Relaxed structures: P-6m2 NbN(10-10) on Pn-3m Cu2O(110)

6 cells of NbN(10-10) on 2 of Cu2O(110), with [1-210] along [1-10]; the film is strained by +1.7% and −1.6% in the plane and +0.0% along its normal. The learned potential PET-MAD placed the film on the substrate, for up to three pairs of terminations. DFT then relaxed up to 6 Å on each side of the interface, with the rest of the substrate held and the rest of the film rigid, and the same atoms of each slab alone.

The interface (64 Cu, 30 N, 30 Nb and 32 O atoms), relaxed in r2SCAN+rVV10:
156
Lattice="0 5.996 0 -8.4796 0 0 0 0 48" pbc="T T F"
Cu -6.662 3.002 6.546
Cu -2.422 3.002 6.546
O -6.235 0.005 7.228
O -1.995 0.005 7.228
O -8.43 3.002 7.199
O -4.191 3.002 7.199
Cu -5.117 1.411 7.357
Cu -0.877 1.411 7.357
Cu -5.115 4.595 7.361
Cu -0.875 4.595 7.361
Cu -7.337 0.005 8.675
Cu -3.097 0.005 8.675
Cu -7.556 2.997 8.862
Cu -3.316 2.997 8.862
O -8.429 0.005 10.175
O -4.189 0.005 10.175
Cu -5.24 1.518 10.218
Cu -1 1.518 10.218
O -6.327 3.004 10.242
O -2.087 3.004 10.242
Cu -5.236 4.486 10.213
Cu -0.996 4.486 10.213
Cu -7.42 0 11.697
Cu -3.18 0 11.697
Cu -7.42 2.998 11.697
Cu -3.18 2.998 11.697
O -6.36 0 13.196
O -2.12 0 13.196
Cu -5.3 1.499 13.196
Cu -1.06 1.499 13.196
O -4.24 2.998 13.196
O 0 2.998 13.196
Cu -5.3 4.497 13.196
Cu -1.06 4.497 13.196
Cu -7.42 0 14.695
Cu -3.18 0 14.695
Cu -7.42 2.998 14.695
Cu -3.18 2.998 14.695
O -4.24 0 16.194
O 0 0 16.194
Cu -5.3 1.499 16.194
Cu -1.06 1.499 16.194
O -6.36 2.998 16.194
O -2.12 2.998 16.194
Cu -5.3 4.497 16.194
Cu -1.06 4.497 16.194
Cu -7.42 0 17.693
Cu -3.18 0 17.693
Cu -7.42 2.998 17.693
Cu -3.18 2.998 17.693
O -6.36 0 19.192
O -2.12 0 19.192
Cu -5.3 1.499 19.192
Cu -1.06 1.499 19.192
O -4.24 2.998 19.192
O 0 2.998 19.192
Cu -5.3 4.497 19.192
Cu -1.06 4.497 19.192
Cu -7.42 0 20.691
Cu -3.18 0 20.691
Cu -7.42 2.998 20.691
Cu -3.18 2.998 20.691
O -4.24 0 22.19
O 0 0 22.19
Cu -5.3 1.499 22.19
Cu -1.06 1.499 22.19
O -6.36 2.998 22.19
O -2.12 2.998 22.19
Cu -5.3 4.497 22.19
Cu -1.06 4.497 22.19
Cu -7.42 0 23.689
Cu -3.18 0 23.689
Cu -7.42 2.998 23.689
Cu -3.18 2.998 23.689
Cu -0.979 1.496 25.015
Cu -0.99 4.446 25.114
Cu -5.27 4.539 25.14
O -2.049 5.964 25.103
O -6.327 0.022 25.159
Cu -5.3 1.528 25.207
O -4.263 3.027 25.159
O -8.356 2.976 25.276
Cu -7.546 5.82 26.508
Cu -3.299 5.99 26.486
Cu -3.175 3.079 26.628
Cu -7.463 2.976 26.944
Cu -1.225 1.467 27.496
O -0.494 5.711 27.625
O -4.416 0.088 27.946
Cu -5.586 1.526 28.095
O -2.118 2.971 28.069
O -6.528 3.043 28.539
Cu -5.424 4.561 28.458
Cu -1.623 4.735 28.848
Cu -7.968 0.648 28.93
Cu -3.133 1.182 28.936
N -7.929 1.431 30.627
N -5.101 1.444 30.648
N -5.115 4.473 30.575
N -2.274 4.457 30.625
N -2.31 1.462 30.651
N -7.958 4.459 30.671
Nb -6.533 2.97 31.158
Nb -3.713 2.949 31.27
Nb -0.867 2.968 31.266
Nb -6.522 5.946 31.273
Nb -0.876 5.937 31.299
Nb -3.709 5.953 31.29
N -7.938 2.944 32.974
N -5.114 2.956 32.976
N -2.289 2.954 32.989
N -5.115 5.946 33.006
N -2.29 5.946 33.006
N -7.936 5.951 33.01
Nb -6.526 1.456 33.826
Nb -3.702 1.455 33.837
Nb -0.874 1.455 33.838
Nb -6.527 4.443 33.825
Nb -3.702 4.445 33.838
Nb -0.872 4.444 33.838
N -7.94 1.452 35.542
N -5.114 1.452 35.542
N -2.287 1.452 35.542
N -7.94 4.45 35.542
N -5.114 4.45 35.542
N -2.287 4.45 35.542
Nb -6.527 2.95 36.389
Nb -3.701 2.95 36.389
Nb -0.874 2.95 36.389
Nb -6.527 5.948 36.389
Nb -3.701 5.948 36.389
Nb -0.874 5.948 36.389
N -7.945 2.956 38.096
N -5.118 2.956 38.096
N -2.292 2.956 38.096
N -7.945 5.954 38.096
N -5.118 5.954 38.096
N -2.292 5.954 38.096
Nb -6.528 1.457 38.951
Nb -3.701 1.457 38.951
Nb -0.875 1.457 38.951
Nb -6.528 4.455 38.951
Nb -3.701 4.455 38.951
Nb -0.875 4.455 38.951
N -7.941 1.459 40.645
N -5.115 1.459 40.645
N -2.288 1.459 40.645
N -7.941 4.457 40.645
N -5.115 4.457 40.645
N -2.288 4.457 40.645
Nb -6.526 2.957 41.472
Nb -3.699 2.957 41.472
Nb -0.873 2.957 41.472
Nb -6.526 5.955 41.472
Nb -3.699 5.955 41.472
Nb -0.873 5.955 41.472

The strained slab of P-6m2 NbN(10-10) alone (30 N and 30 Nb atoms), relaxed in r2SCAN+rVV10:
60
Lattice="0 5.996 0 -8.4796 0 0 0 0 24" pbc="T T F"
N -7.945 1.457 6.602
N -5.119 1.457 6.602
N -2.292 1.457 6.602
N -7.945 4.455 6.602
N -5.119 4.455 6.602
N -2.292 4.455 6.602
Nb -6.532 2.956 7.196
Nb -3.705 2.956 7.196
Nb -0.879 2.956 7.196
Nb -6.532 5.954 7.196
Nb -3.705 5.954 7.196
Nb -0.879 5.954 7.196
N -7.945 2.957 8.957
N -5.119 2.957 8.957
N -2.292 2.957 8.957
N -7.945 5.955 8.957
N -5.119 5.955 8.957
N -2.292 5.955 8.957
Nb -6.532 1.458 9.793
Nb -3.705 1.458 9.793
Nb -0.879 1.458 9.793
Nb -6.532 4.455 9.793
Nb -3.705 4.455 9.793
Nb -0.879 4.455 9.793
N -7.945 1.459 11.505
N -5.119 1.459 11.505
N -2.292 1.459 11.505
N -7.945 4.457 11.505
N -5.119 4.457 11.505
N -2.292 4.457 11.505
Nb -6.532 2.958 12.352
Nb -3.706 2.958 12.352
Nb -0.879 2.958 12.352
Nb -6.532 5.956 12.352
Nb -3.706 5.956 12.352
Nb -0.879 5.956 12.352
N -7.95 2.963 14.059
N -5.123 2.963 14.059
N -2.297 2.963 14.059
N -7.95 5.961 14.059
N -5.123 5.961 14.059
N -2.297 5.961 14.059
Nb -6.533 1.465 14.914
Nb -3.706 1.465 14.914
Nb -0.88 1.465 14.914
Nb -6.533 4.463 14.914
Nb -3.706 4.463 14.914
Nb -0.88 4.463 14.914
N -7.946 1.466 16.608
N -5.12 1.466 16.608
N -2.293 1.466 16.608
N -7.946 4.464 16.608
N -5.12 4.464 16.608
N -2.293 4.464 16.608
Nb -6.531 2.965 17.435
Nb -3.704 2.965 17.435
Nb -0.878 2.965 17.435
Nb -6.531 5.963 17.435
Nb -3.704 5.963 17.435
Nb -0.878 5.963 17.435
